Relaxed point defects in SbTaO5 (P21/c)

Each is one defect in a periodic cell, named by the atoms that it adds and removes. Nearby atoms may have rearranged, and its site needn't be the most stable one. Unless it was free, the lattice is the bulk crystal's, which may come from another functional.

O in place of one Sb atom (O81Sb15Ta16, charge -1), loosely relaxed in r2SCAN:
112
Lattice="-2.6636 0 10.6343 -1.3318 -9.6698 5.3171 11.4737 0 5.3406" pbc="T T T"
O 4.019 -0.907 2.5
O 1.177 -1.607 2.904
Sb 0.483 -4.888 3.829
Sb 0.441 -0.079 3.836
O 2.227 -4.082 4.013
O -0.49 -3.316 4.618
O 5.834 -0.84 4.638
O 3.334 -1.5 5.159
O 6.837 -3.321 5.5
O 0.496 -5.661 5.58
O 0.553 -0.83 5.569
O 4.337 -3.986 6.02
O 10.702 -1.618 6.05
Sb -0.231 -7.207 6.476
Sb -0.239 -2.375 6.456
Ta 6.207 -4.853 6.573
O 1.52 -3.17 6.649
Ta 6.193 -0.034 6.565
O 1.522 -7.988 6.663
Ta 3.278 -2.46 6.743
O 7.956 -0.751 6.662
Ta 3.262 -7.229 6.776
O -1.247 -8.839 7.34
O 5.17 -6.4 7.304
O -1.225 -4.076 7.34
O 5.163 -1.57 7.3
O 2.654 -5.723 7.819
O 9.014 -3.213 7.751
O 2.651 -0.923 7.804
O -0.194 -6.488 8.246
O 6.16 -3.915 8.162
O -0.18 -1.659 8.215
O 10.095 -5.673 8.617
O 3.657 -8.089 8.678
O 3.656 -3.258 8.68
O 10.054 -0.839 8.663
Sb -0.995 -0.103 9.036
Ta 5.523 -7.21 9.242
Sb -0.889 -4.928 9.17
Ta 5.536 -2.37 9.224
O 0.851 -8.933 9.302
O 7.298 -6.524 9.326
O 0.851 -4.122 9.333
O 7.309 -1.704 9.342
Ta 2.618 -9.637 9.415
Ta 2.626 -4.783 9.434
Sb 9.052 -7.354 9.451
Sb 9.059 -2.521 9.525
O -1.981 -8.152 10.032
O 4.504 -5.67 9.961
O -1.866 -3.29 9.994
O 4.518 -0.838 9.962
O 8.289 -8.845 10.438
O 8.341 -4.128 10.351
O 2.009 -6.337 10.469
O 2.027 -1.503 10.483
O 5.493 -8.162 10.825
O 5.516 -3.322 10.826
O -0.834 -0.805 10.85
O -0.861 -5.739 10.894
O 9.469 -1.749 11.245
O 2.999 -8.821 11.332
O 9.367 -6.454 11.305
O 3.002 -3.986 11.337
Sb -1.531 -2.342 11.781
Sb -1.557 -7.279 11.889
Ta 4.889 -4.846 11.889
O 6.799 -0.517 11.929
O 0.232 -8.007 11.964
O 6.637 -5.602 11.993
O 0.21 -3.155 11.97
Ta 1.968 -7.274 12.064
Sb 8.383 -4.792 12.134
Ta 1.967 -2.442 12.076
Sb 8.378 -9.653 12.159
O 3.853 -6.402 12.62
O -2.522 -4.007 12.619
O 3.876 -1.56 12.605
O -2.52 -8.757 12.685
O 7.653 -3.26 13.048
O 1.355 -5.741 13.129
O 7.606 -8.157 13.173
O 4.82 -8.762 13.481
O 4.834 -3.92 13.482
O -1.409 -6.398 13.574
O 2.319 -8.1 14.004
O 8.71 -5.701 13.969
O 2.343 -3.256 13.989
O 8.669 -0.823 14.11
Ta 4.179 -7.22 14.519
Ta 4.221 -2.375 14.549
O -0.521 -8.996 14.631
O 5.977 -1.674 14.605
Ta 1.231 -9.644 14.694
O 5.97 -6.54 14.677
Ta 1.316 -4.799 14.722
Sb 7.73 -7.267 14.843
Sb 7.762 -2.406 14.76
O -3.249 -8.08 15.302
O 3.18 -5.676 15.272
O 7.04 -3.983 15.7
O 6.623 -8.9 15.83
O 0.679 -6.339 15.795
O 4.137 -8.129 16.146
O 8.045 -6.428 16.634
O 1.656 -8.823 16.671
O 6.555 -9.369 17.143
Ta 3.406 -9.606 17.174
O 5.32 -5.526 17.286
Sb 7.074 -4.745 17.449
O 6.138 -7.848 18.229
O 3.485 -8.765 18.803

O in place of one Sb atom (O81Sb15Ta16, charge -3), loosely relaxed in r2SCAN:
112
Lattice="-2.6636 0 10.6343 -1.3318 -9.6698 5.3171 11.4737 0 5.3406" pbc="T T T"
O 3.931 -0.947 2.501
O 1.146 -1.577 2.917
Sb 0.482 -4.861 3.83
Sb 0.441 -0.032 3.854
O 2.222 -4.058 4.016
Ta 3.955 0 4.076
O -0.495 -3.296 4.627
O 5.823 -0.857 4.636
O 3.329 -1.506 5.172
O 6.803 -3.328 5.475
O 0.491 -5.645 5.575
O 0.534 -0.811 5.579
O 4.321 -3.992 6.025
O 10.698 -1.594 6.056
Sb -0.223 -7.189 6.483
Sb -0.24 -2.364 6.466
Ta 6.185 -4.837 6.575
Ta 6.19 -0.035 6.559
O 1.512 -7.992 6.662
Ta 3.293 -7.306 6.732
O 1.512 -3.167 6.65
O 7.965 -0.737 6.661
Ta 3.275 -2.447 6.77
O -1.236 -8.824 7.334
O 5.172 -6.417 7.286
O -1.217 -4.073 7.346
O 5.163 -1.57 7.308
O 2.66 -5.759 7.808
O 9.026 -3.183 7.782
O 2.631 -0.927 7.807
O 6.153 -3.886 8.15
O -0.181 -6.463 8.243
O -0.189 -1.656 8.227
O 10.1 -5.643 8.613
O 3.665 -8.133 8.654
O 3.657 -3.273 8.674
O 10.048 -0.797 8.684
Sb -0.991 -0.091 9.044
Ta 5.571 -7.305 9.174
Sb -0.878 -4.911 9.183
O 0.864 -8.923 9.318
O 7.33 -6.536 9.283
O 0.874 -4.131 9.328
Ta 5.548 -2.349 9.262
O 7.318 -1.664 9.304
Sb 9.077 -7.354 9.422
Ta 2.659 -4.832 9.398
Sb 9.047 -2.479 9.557
O 4.499 -5.734 9.943
O 4.421 -0.874 9.92
O -1.87 -8.057 9.983
O -1.874 -3.271 9.999
O 8.31 -8.84 10.422
O 8.34 -4.106 10.368
O 1.996 -6.357 10.464
O 1.963 -1.54 10.466
O 5.504 -8.181 10.812
O 5.501 -3.429 10.758
O -0.814 -5.703 10.913
O -0.843 -0.794 10.858
O 3.002 -8.831 11.333
O 9.376 -6.443 11.292
O 2.997 -4.015 11.336
O 9.461 -1.752 11.29
Sb -1.539 -2.322 11.794
Ta 4.901 -0.14 11.85
Sb -1.559 -7.248 11.881
Ta 4.879 -4.911 11.864
O 6.341 -1.109 11.868
O 0.221 -8.002 11.975
O 6.647 -5.619 11.999
O 0.174 -3.171 11.982
Ta 1.967 -7.291 12.055
Sb 8.386 -4.796 12.144
Ta 1.96 -2.475 12.054
Sb 8.377 -9.624 12.167
O 3.843 -6.432 12.614
O -2.527 -3.964 12.632
O 3.725 -1.594 12.639
O -2.487 -8.712 12.734
O 7.638 -8.104 13.142
O 1.352 -5.753 13.13
O 7.66 -3.286 13.077
O 4.83 -3.928 13.44
O 4.835 -8.771 13.477
O -1.404 -6.359 13.567
O 2.306 -8.114 13.987
O 8.715 -5.702 13.976
O 2.316 -3.284 13.995
O 8.665 -0.793 14.117
Ta 4.206 -2.395 14.51
O -0.534 -8.989 14.647
Ta 4.155 -7.256 14.553
Ta 1.219 -9.641 14.729
O 5.941 -6.547 14.712
Ta 1.304 -4.813 14.725
Sb 7.751 -2.376 14.75
O 5.952 -1.682 14.65
Sb 7.706 -7.275 14.87
O -3.227 -8.07 15.313
O 3.165 -5.69 15.278
O 7.028 -3.938 15.707
O 0.648 -6.334 15.791
O 4.115 -8.207 16.107
O 7.375 -8.793 16.159
O 1.564 -8.834 16.607
O 8.107 -6.3 16.62
O 6.391 -8.883 17.206
O 5.315 -5.464 17.284
Sb 7.075 -4.703 17.45
O 6.231 -7.736 18.065
O 3.556 -8.796 18.804

O in place of one Sb atom (O81Sb15Ta16, charge -5), loosely relaxed in r2SCAN:
112
Lattice="-2.6636 0 10.6343 -1.3318 -9.6698 5.3171 11.4737 0 5.3406" pbc="T T T"
O 3.968 -0.92 2.549
O 1.192 -1.585 2.91
Sb 0.49 -4.903 3.804
Sb 0.46 -0.039 3.845
O 2.222 -4.084 4.024
O -0.468 -3.335 4.62
O 5.839 -0.84 4.686
O 3.363 -1.493 5.244
O 6.835 -3.301 5.502
O 0.512 -5.676 5.553
O 0.589 -0.858 5.552
O 10.723 -1.621 6.05
O 4.336 -3.955 6.071
Sb -0.213 -7.227 6.447
Sb -0.207 -2.379 6.465
O 7.972 -0.742 6.642
Ta 6.204 -0.026 6.623
O 1.547 -7.982 6.663
Ta 6.193 -4.765 6.675
O 1.557 -3.157 6.691
Ta 3.32 -7.278 6.776
Ta 3.313 -2.409 6.871
O -1.185 -8.859 7.302
O 5.17 -6.362 7.338
O -1.198 -4.077 7.339
O 5.168 -1.525 7.416
O 2.672 -5.725 7.839
O 9.099 -3.245 7.775
O 2.619 -0.874 7.855
O 6.113 -8.763 8.229
O -0.158 -6.478 8.203
O 6.156 -3.811 8.208
O -0.149 -1.646 8.218
O 10.094 -5.727 8.576
O 10.106 -0.831 8.629
O 3.612 -8.097 8.702
O 3.654 -3.221 8.758
Sb -0.984 -0.087 9.029
O 7.414 -1.679 9.099
Ta 5.527 -7.293 9.232
Sb -0.889 -4.959 9.167
O 0.883 -8.93 9.332
O 0.852 -4.145 9.334
Sb 8.985 -7.363 9.431
O 7.251 -6.476 9.388
Ta 2.657 -4.795 9.435
Ta 2.638 -9.66 9.454
Sb 9.089 -2.476 9.529
Ta 5.625 -2.193 9.479
O 4.379 -0.735 9.925
O -1.813 -8.092 9.955
O 4.425 -5.759 9.989
O -1.856 -3.305 10.005
O 8.315 -8.907 10.387
O 8.355 -4.08 10.382
O 1.952 -6.318 10.507
O 1.976 -1.474 10.508
O 5.487 -3.577 10.717
O -0.817 -0.81 10.845
O 5.482 -8.161 10.876
O -0.837 -5.727 10.907
O 9.395 -6.437 11.263
O 9.513 -1.742 11.257
O 6.226 -1.38 11.279
O 2.992 -8.807 11.376
O 2.991 -3.984 11.372
Sb -1.606 -7.291 11.831
Sb -1.499 -2.34 11.79
Ta 4.888 -4.922 11.895
Ta 5.091 -0.032 11.853
O 0.204 -7.997 11.997
O 6.652 -5.618 12.013
O 0.236 -3.144 11.995
Sb 8.393 -9.639 12.143
Ta 1.939 -7.271 12.084
Sb 8.399 -4.813 12.146
Ta 2.02 -2.409 12.084
O 3.811 -6.419 12.635
O -2.493 -4 12.615
O -2.5 -8.781 12.666
O 3.812 -1.527 12.656
O 7.746 -8.009 12.939
O 7.68 -3.282 13.065
O 1.348 -5.723 13.173
O 4.832 -8.722 13.505
O -1.417 -6.405 13.532
O 4.822 -3.91 13.459
O 2.293 -8.052 14.018
O 8.725 -5.72 13.96
O 2.338 -3.243 14.031
O 8.727 -0.865 14.127
Ta 4.226 -2.366 14.529
Ta 4.193 -7.155 14.563
O 5.938 -6.421 14.581
O 5.99 -1.682 14.591
O -0.544 -8.956 14.672
Ta 1.24 -9.563 14.766
Sb 7.618 -7.427 14.793
Ta 1.328 -4.78 14.764
Sb 7.781 -2.405 14.758
O -3.243 -8.092 15.293
O 3.169 -5.639 15.307
O 6.992 -8.899 15.635
O 7.024 -3.951 15.7
O 0.669 -6.31 15.828
O 4.148 -8.108 16.13
O 8.065 -6.379 16.595
O 1.664 -8.786 16.677
O 5.309 -5.499 17.313
Sb 7.091 -4.773 17.42
O 5.686 -9.346 17.902
O 6.146 -8.051 18.194

O in place of one Sb atom (O81Sb15Ta16, charge -2, atomic moments summing to 0.9 μB), loosely relaxed in r2SCAN:
112
Lattice="-2.6636 0 10.6343 -1.3318 -9.6698 5.3171 11.4737 0 5.3406" pbc="T T T"
O 3.957 -0.934 2.498
O 1.148 -1.598 2.912
Sb 0.483 -4.869 3.831
Sb 0.438 -0.057 3.844
O 2.219 -4.062 4.008
O -0.504 -3.309 4.619
O 5.823 -0.851 4.635
O 3.328 -1.501 5.165
O 6.815 -3.335 5.482
O 0.479 -5.646 5.577
O 0.554 -0.822 5.571
O 4.327 -3.987 6.021
O 10.698 -1.599 6.053
Sb -0.224 -7.193 6.486
Sb -0.237 -2.367 6.456
O 1.507 -7.995 6.649
Ta 6.185 -4.844 6.571
O 1.514 -3.17 6.644
Ta 6.186 -0.031 6.559
Ta 3.291 -7.297 6.724
O 7.964 -0.733 6.656
Ta 3.273 -2.444 6.762
O -1.247 -8.824 7.335
O 5.16 -6.41 7.281
O -1.222 -4.066 7.338
O 5.168 -1.571 7.299
O 2.652 -5.756 7.809
O 9.016 -3.202 7.775
O 2.648 -0.925 7.812
O 6.159 -3.905 8.154
O -0.186 -1.669 8.222
O -0.202 -6.475 8.252
O 10.077 -5.704 8.606
O 3.659 -8.116 8.663
O 3.664 -3.27 8.67
O 10.049 -0.813 8.673
Sb -0.976 -0.107 9.045
Ta 5.543 -7.292 9.182
O 7.337 -6.542 9.242
Sb -0.869 -4.897 9.171
Ta 5.541 -2.361 9.241
O 0.849 -8.925 9.303
O 0.876 -4.123 9.33
O 7.311 -1.675 9.305
Ta 2.618 -9.661 9.395
Ta 2.661 -4.826 9.397
Sb 9.067 -7.321 9.467
Sb 9.042 -2.486 9.545
O 4.509 -5.71 9.943
O 4.455 -0.864 9.935
O -1.963 -8.117 10.033
O -1.868 -3.268 9.996
O 8.3 -8.826 10.422
O 8.347 -4.111 10.362
O 2.007 -6.349 10.466
O 1.983 -1.53 10.467
O 5.504 -8.168 10.814
O 5.511 -3.38 10.786
O -0.848 -5.704 10.898
O -0.843 -0.788 10.864
O 3.007 -8.827 11.329
O 9.368 -6.442 11.315
O 3.005 -4.005 11.336
O 9.473 -1.723 11.262
Sb -1.533 -2.332 11.788
Sb -1.526 -7.248 11.883
Ta 4.881 -4.886 11.87
O 6.463 -0.925 11.946
Ta 4.914 -0.116 11.859
O 0.242 -8 11.959
O 6.649 -5.612 11.983
O 0.186 -3.167 11.977
Ta 1.989 -7.278 12.061
Sb 8.378 -4.778 12.145
Ta 1.971 -2.464 12.057
Sb 8.375 -9.631 12.164
O 3.851 -6.419 12.616
O -2.541 -3.999 12.63
O 3.769 -1.597 12.631
O -2.438 -8.745 12.699
O 1.349 -5.747 13.127
O 7.655 -3.264 13.068
O 7.618 -8.135 13.184
O 4.83 -8.767 13.478
O 4.836 -3.926 13.453
O -1.415 -6.38 13.577
O 2.319 -8.107 13.992
O 8.719 -5.682 13.979
O 2.324 -3.276 13.995
O 8.675 -0.794 14.12
Ta 4.206 -2.389 14.521
O -0.528 -8.992 14.638
Ta 4.169 -7.248 14.556
Ta 1.233 -9.635 14.731
O 5.956 -6.519 14.662
Ta 1.306 -4.806 14.722
O 5.955 -1.682 14.663
Sb 7.75 -2.378 14.754
Sb 7.72 -7.227 14.853
O -3.254 -8.062 15.286
O 3.164 -5.693 15.274
O 7.048 -3.965 15.7
O 0.641 -6.324 15.787
O 6.787 -8.755 16.026
O 4.151 -8.186 16.13
O 1.576 -8.817 16.606
O 8.062 -6.386 16.651
O 5.315 -5.508 17.275
O 6.81 -8.965 17.371
Sb 7.058 -4.718 17.447
O 6.169 -7.89 18.095
O 3.524 -8.778 18.801

O in place of one Sb atom (O81Sb15Ta16, charge -4, atomic moments summing to 0.9 μB), loosely relaxed in r2SCAN:
112
Lattice="-2.6636 0 10.6343 -1.3318 -9.6698 5.3171 11.4737 0 5.3406" pbc="T T T"
O 3.966 -0.928 2.531
O 1.182 -1.597 2.922
Sb 0.503 -4.898 3.827
Sb 0.459 -0.048 3.858
O 2.233 -4.083 4.026
O -0.461 -3.339 4.63
O 5.841 -0.845 4.663
O 3.369 -1.498 5.226
O 6.837 -3.297 5.483
O 0.514 -5.675 5.578
O 0.58 -0.854 5.569
O 4.342 -3.964 6.054
O 10.713 -1.612 6.061
Sb -0.183 -7.225 6.493
Sb -0.202 -2.389 6.472
O 7.981 -0.734 6.629
Ta 6.203 -0.033 6.6
O 1.563 -7.997 6.669
Ta 6.194 -4.758 6.655
O 1.557 -3.168 6.687
Ta 3.333 -7.277 6.76
Ta 3.314 -2.424 6.847
O -1.186 -8.854 7.319
O 5.193 -6.381 7.32
O -1.203 -4.075 7.362
O 5.175 -1.531 7.401
O 2.684 -5.737 7.824
O 9.099 -3.247 7.783
O 2.613 -0.882 7.825
O -0.153 -6.489 8.246
O 6.157 -3.817 8.196
O -0.155 -1.645 8.223
O 10.086 -5.724 8.616
O 10.099 -0.827 8.645
O 3.653 -8.115 8.682
O 3.652 -3.23 8.735
Sb -0.989 -0.097 9.041
O 7.419 -1.693 9.112
Ta 5.551 -7.305 9.206
Sb -0.89 -4.956 9.188
O 0.879 -8.935 9.331
O 0.857 -4.152 9.335
Ta 2.639 -9.666 9.435
O 7.294 -6.501 9.373
Ta 2.662 -4.801 9.419
Ta 5.627 -2.199 9.449
Sb 9.045 -7.294 9.532
Sb 9.096 -2.497 9.54
O 4.352 -0.761 9.899
O -1.856 -8.11 9.989
O 4.457 -5.76 9.964
O -1.862 -3.296 10.018
O 8.337 -8.872 10.394
O 8.366 -4.097 10.403
O 1.969 -6.332 10.488
O 1.956 -1.478 10.484
O 5.5 -3.542 10.719
O 5.503 -8.172 10.841
O -0.851 -5.727 10.926
O -0.835 -0.801 10.859
O 9.41 -6.429 11.331
O 2.997 -3.989 11.349
O 9.513 -1.755 11.267
O 6.221 -1.289 11.273
O 3.005 -8.812 11.357
Sb -1.505 -2.342 11.8
Ta 4.991 -0.033 11.785
Sb -1.595 -7.29 11.86
Ta 4.891 -4.92 11.872
O 0.204 -8.008 11.996
O 6.655 -5.617 12.007
O 0.223 -3.155 11.99
Ta 1.942 -7.28 12.066
Ta 2.004 -2.42 12.058
Sb 8.398 -9.635 12.153
Sb 8.393 -4.8 12.185
O 3.817 -6.422 12.615
O -2.502 -4.017 12.628
O 3.795 -1.542 12.622
O -2.539 -8.755 12.699
O 7.732 -8.033 12.992
O 7.667 -3.262 13.075
O 1.351 -5.731 13.15
O 4.826 -3.915 13.441
O 4.832 -8.73 13.484
O -1.423 -6.408 13.558
O 2.293 -8.066 14.001
O 8.723 -5.716 13.989
O 2.339 -3.249 14.009
O 8.713 -0.863 14.139
Ta 4.191 -7.155 14.532
Ta 4.224 -2.372 14.507
O 5.946 -6.448 14.596
O 5.988 -1.671 14.575
Ta 1.212 -9.572 14.725
O -0.563 -8.949 14.66
Ta 1.338 -4.787 14.74
Sb 7.611 -7.456 14.84
Sb 7.77 -2.407 14.778
O -3.246 -8.071 15.315
O 3.176 -5.642 15.284
O 6.929 -8.943 15.666
O 7.024 -3.958 15.71
O 0.681 -6.322 15.811
O 4.131 -8.114 16.107
O 8.042 -6.412 16.628
O 1.656 -8.807 16.651
O 5.31 -5.487 17.302
Sb 7.09 -4.772 17.432
O 5.768 -9.145 17.927
O 6.071 -7.869 18.242
O 3.499 -8.802 18.823

Ta in place of one O atom (O79Sb16Ta17, charge +3), loosely relaxed in r2SCAN:
112
Lattice="-2.6636 0 10.6343 -1.3318 -9.6698 5.3171 11.4737 0 5.3406" pbc="T T T"
O 3.99 -0.774 2.44
O 1.124 -1.711 2.964
Sb 0.314 -4.84 3.658
Sb 0.35 -0.172 3.865
Ta 3.85 -0.011 4.14
O 2.145 -4.261 4.195
O -0.596 -3.24 4.59
O 5.772 -0.821 4.642
O -0.579 -8.089 4.75
O 3.252 -1.549 5.116
O 0.347 -5.558 5.497
O 6.619 -3.309 5.508
O 0.498 -0.882 5.626
O 3.971 -4.043 6.06
Ta 2.102 -5.131 6.154
O 1.698 -7.536 6.539
Sb -0.332 -2.387 6.513
Ta 6.202 -0.012 6.526
Ta 6.18 -4.831 6.576
O 7.89 -0.839 6.622
Sb -0.384 -7.304 6.724
O 1.5 -3.27 6.683
Ta 3.355 -2.261 6.838
Sb 9.629 -0.041 6.809
Ta 3.523 -7.541 6.94
O -1.247 -3.991 7.197
O 5.093 -6.382 7.341
O 5.108 -1.566 7.285
O -1.349 -9.079 7.358
O 8.929 -3.28 7.686
O 2.48 -0.861 7.747
O 2.589 -5.627 7.899
O 6.094 -3.917 8.161
O -0.189 -1.607 8.251
O 9.986 -5.669 8.583
O 3.634 -3.205 8.691
O 9.958 -0.928 8.661
O 3.583 -8.064 8.782
O 0.762 -8.959 9.248
Sb -0.917 -0.052 9.178
Ta 5.581 -7.171 9.297
O 7.314 -6.51 9.294
Sb -0.742 -4.977 9.295
Ta 5.511 -2.402 9.307
O 7.255 -1.68 9.304
Sb 8.975 -2.528 9.448
Sb 9.044 -7.361 9.5
O 0.993 -3.933 9.519
Ta 2.671 -4.666 9.657
O -1.888 -8.097 9.972
O 4.519 -5.669 10.029
O -1.882 -3.253 10.006
O 4.477 -0.844 9.961
O 8.289 -8.906 10.393
O 1.948 -6.331 10.446
O 8.258 -4.047 10.375
O 1.975 -1.492 10.439
O 5.517 -8.158 10.86
O 5.477 -3.335 10.884
O -0.829 -0.768 10.946
O -0.858 -5.611 11.135
O 9.29 -6.417 11.242
O 2.936 -8.84 11.321
O 9.342 -1.581 11.279
O 3.005 -3.938 11.446
Sb -1.589 -7.22 11.843
Sb -1.569 -2.343 11.794
Ta 4.925 -0.053 11.887
O 0.17 -8.022 11.987
Ta 1.918 -7.31 12.023
O 6.626 -5.597 11.993
Ta 4.907 -4.884 11.981
O 6.647 -0.768 12
Sb 8.39 -4.799 12.136
O 0.182 -3.121 12.071
Ta 1.91 -2.335 12.07
O -2.618 -3.995 12.548
O 3.775 -6.399 12.633
O -2.565 -8.85 12.656
O 3.825 -1.556 12.654
O 7.577 -8.169 13.034
O 7.654 -3.238 13.034
O 1.254 -5.731 13.064
O 4.76 -8.791 13.474
O -1.595 -6.479 13.62
O 4.802 -3.916 13.561
O 8.649 -5.775 13.897
O 2.256 -8.092 13.981
O 2.276 -3.198 13.984
O 8.714 -0.832 13.963
Ta 4.179 -7.274 14.517
Ta 4.221 -2.331 14.539
O 5.905 -6.549 14.616
Ta 1.447 -4.793 14.582
Ta 1.23 -9.618 14.693
O -0.506 -8.903 14.666
Sb 7.681 -7.32 14.741
O 5.973 -1.683 14.663
Sb 7.73 -2.515 14.782
O 3.091 -5.654 15.251
O 6.936 -4.062 15.645
O 6.982 -8.862 15.701
O 0.695 -6.283 15.902
O 4.101 -8.166 16.146
O 1.648 -8.913 16.609
O 8.008 -6.443 16.592
O 8.023 -1.63 16.601
O 5.211 -5.609 17.244
Sb 7.056 -9.617 17.444
Sb 6.969 -4.821 17.379
O 6.321 -8.079 18.371
O 3.389 -8.707 18.76

Ta in place of one O atom (O79Sb16Ta17, charge +5), loosely relaxed in r2SCAN:
112
Lattice="-2.6636 0 10.6343 -1.3318 -9.6698 5.3171 11.4737 0 5.3406" pbc="T T T"
O 3.991 -0.974 2.514
O 1.18 -1.571 2.936
Sb 0.405 -4.903 3.868
Sb 0.43 -0.048 3.867
O 2.137 -4.04 3.998
Ta 3.849 -0.16 4.178
O 5.832 -0.884 4.647
O -0.694 -8 4.676
O -0.551 -3.234 4.715
O 3.292 -1.633 5.188
O 0.513 -5.651 5.62
O 6.985 -3.198 5.603
O 0.472 -0.796 5.622
O 4.332 -4.006 6.017
O 10.702 -1.585 5.997
Sb -0.31 -7.164 6.523
Ta 6.096 -4.514 6.542
Sb -0.237 -2.341 6.546
Ta 6.22 -0.112 6.542
O 1.427 -8.039 6.618
Ta 3.127 -7.352 6.679
O 1.494 -3.18 6.736
O 7.955 -0.784 6.693
Ta 3.194 -2.424 6.906
O 5.179 -1.609 7.324
O -1.253 -8.822 7.372
O -1.237 -3.969 7.375
O 5.686 -6.335 7.568
O 9.012 -3.157 7.71
O 2.886 -5.853 7.844
O 2.622 -0.873 7.826
O -0.145 -6.421 8.273
O 6.248 -3.938 8.3
O -0.221 -1.527 8.269
O 3.627 -8.201 8.629
O 10.116 -5.571 8.603
O 3.677 -3.303 8.674
O 10.052 -0.83 8.682
Sb -0.902 -4.881 9.184
Ta 5.605 -2.388 9.212
Ta 5.151 -7.358 9.273
O 0.873 -4.099 9.296
O 0.86 -8.945 9.367
Ta 2.585 -4.825 9.441
O 7.325 -1.667 9.364
Sb 9.071 -2.502 9.486
Sb 8.805 -7.199 9.652
O 4.475 -0.862 9.945
O -1.889 -8.062 10.015
O 4.525 -5.729 10.024
O -1.901 -3.214 9.99
O 8.318 -8.919 10.436
O 8.34 -4.062 10.39
O 1.985 -6.357 10.467
O 2.001 -1.471 10.509
O 5.627 -8.219 10.791
O -0.831 -5.62 10.934
O 5.479 -3.23 10.892
O -0.87 -0.743 10.91
O 3.014 -8.826 11.301
O 2.987 -4.006 11.298
O 9.366 -1.627 11.321
O 9.356 -6.368 11.457
Sb -1.583 -7.16 11.837
Sb -1.565 -2.305 11.815
Ta 4.804 -0.324 11.78
O 6.643 -5.555 11.934
Ta 4.919 -4.769 11.872
O 0.155 -3.177 11.946
O 0.151 -8.012 11.987
Ta 1.887 -7.333 12.044
O 6.599 -0.803 11.972
Ta 1.884 -2.495 12.061
Sb 8.397 -0.026 12.076
Sb 8.363 -9.629 12.187
Sb 8.377 -4.726 12.188
O 3.848 -6.382 12.607
O -2.641 -8.782 12.671
O -2.494 -3.939 12.651
O 3.804 -1.645 12.67
O 7.64 -8.052 13.053
O 7.625 -3.178 13.052
O 1.36 -5.785 13.163
O 4.872 -8.794 13.453
O -1.457 -6.421 13.587
O 4.826 -3.983 13.553
O 8.65 -0.767 13.95
O 2.343 -8.102 13.991
O 8.696 -5.63 14.007
O 2.325 -3.335 14.027
Ta 4.216 -7.216 14.285
Sb -2.303 -9.639 14.494
Ta 4.235 -2.405 14.531
O 5.947 -1.65 14.594
O -0.516 -8.869 14.672
O 5.951 -6.572 14.728
Ta 1.157 -4.776 14.689
Ta 1.207 -9.591 14.76
Sb 7.742 -7.309 14.796
Sb 7.709 -2.441 14.807
O 7.016 -8.885 15.683
O 3.519 -5.953 15.732
O 6.973 -4.004 15.698
O 0.748 -6.33 15.805
O 4.291 -8.376 16.025
O 8.04 -6.397 16.626
O 1.704 -8.808 16.669
Ta 4.614 -7.252 17.455
O 5.375 -5.476 17.456
Sb 7.172 -4.669 17.466
O 6.231 -8.047 18.18
O 3.656 -8.611 18.585

Ta in place of one O atom (O79Sb16Ta17, charge +7), loosely relaxed in r2SCAN:
112
Lattice="-2.6636 0 10.6343 -1.3318 -9.6698 5.3171 11.4737 0 5.3406" pbc="T T T"
O 3.999 -0.946 2.471
O 1.139 -1.589 2.904
Sb 0.332 -4.896 3.827
Sb 0.411 -0.053 3.83
O 2.052 -4.024 3.942
Ta 3.877 -0.027 4.08
O -0.597 -3.234 4.649
O 5.847 -0.906 4.552
O -0.581 -8.042 4.678
O 3.33 -1.528 5.149
O 6.906 -3.314 5.505
O 0.491 -5.635 5.577
O 0.466 -0.797 5.583
O 4.289 -3.995 5.949
O 10.677 -1.559 5.947
Ta 6.206 -0.301 6.373
Sb -0.218 -7.169 6.532
Sb -0.252 -2.356 6.484
O 7.985 -0.803 6.546
O 1.557 -7.952 6.595
Ta 3.266 -7.245 6.705
O 1.484 -3.179 6.661
Ta 5.992 -4.328 6.785
Ta 3.177 -2.407 6.798
O 5.513 -6.253 7.149
O 5.3 -1.857 7.234
O -1.246 -8.808 7.329
O -1.252 -3.98 7.325
O 8.903 -3.211 7.676
O 2.835 -5.745 7.789
O 2.71 -0.869 7.794
O -0.206 -1.578 8.222
O -0.152 -6.419 8.27
O 6.315 -3.966 8.516
O 3.743 -8.096 8.624
O 9.965 -5.656 8.605
O 3.703 -3.28 8.646
O 10.014 -0.824 8.625
O 7.281 -6.615 9.076
Sb -0.917 -4.86 9.149
Sb -0.928 -0.034 9.129
O 0.84 -8.926 9.292
O 0.849 -4.075 9.285
Ta 5.552 -2.341 9.307
Ta 5.363 -7.29 9.392
Ta 2.572 -4.783 9.416
Sb 9.025 -2.484 9.439
O 7.298 -1.633 9.368
Sb 9.076 -7.258 9.607
O 4.512 -0.765 9.913
O -1.952 -8.07 9.992
O 4.53 -5.69 9.978
O -1.935 -3.209 9.967
O 8.291 -8.831 10.367
O 2.017 -6.361 10.425
O 8.336 -4.046 10.354
O 2.014 -1.476 10.455
O 5.543 -8.223 10.898
O -0.887 -5.603 10.899
O 5.455 -3.205 10.943
O -0.861 -0.758 10.884
O 3.039 -8.872 11.299
O 2.977 -4.005 11.293
O 9.358 -1.593 11.268
O 9.371 -6.381 11.351
Sb -1.596 -7.16 11.797
Ta 4.888 -4.823 11.848
Sb -1.595 -2.31 11.783
Ta 4.708 -0.246 11.786
O 0.145 -7.991 11.942
O 6.627 -5.557 11.885
O 0.124 -3.181 11.933
O 6.554 -0.613 11.947
Ta 1.896 -7.322 12.004
Ta 1.855 -2.486 12.023
Sb 8.366 -9.598 12.126
Sb 8.354 -4.717 12.133
Sb 8.404 -0.018 12.061
O -2.647 -8.791 12.643
O 3.876 -6.474 12.588
O -2.611 -3.963 12.637
O 3.811 -1.66 12.617
O 7.608 -8.068 13.025
O 7.624 -3.152 12.992
O 1.351 -5.779 13.107
O 4.942 -9.094 13.442
O 4.812 -4.064 13.541
O -1.54 -6.415 13.552
O 8.686 -5.631 13.94
O 8.653 -0.762 13.924
O 2.369 -8.106 13.956
O 2.294 -3.331 13.967
Ta 4.336 -7.556 14.117
Ta 4.24 -2.494 14.456
O 5.92 -1.66 14.536
O -0.521 -8.87 14.59
O 5.899 -6.572 14.574
Ta 1.078 -4.737 14.61
Ta 1.194 -9.586 14.723
Sb 7.707 -7.27 14.753
Sb 7.685 -2.431 14.754
O 6.936 -3.996 15.621
O 6.88 -8.745 15.749
O 0.937 -6.304 15.745
O 4.134 -8.047 16.058
O 1.686 -8.825 16.625
O 7.971 -6.372 16.602
O 5.201 -5.432 17.211
Sb 7.08 -4.672 17.379
Ta 4.622 -7.201 17.653
O 6.279 -8.002 18.358
O 3.536 -8.598 18.569
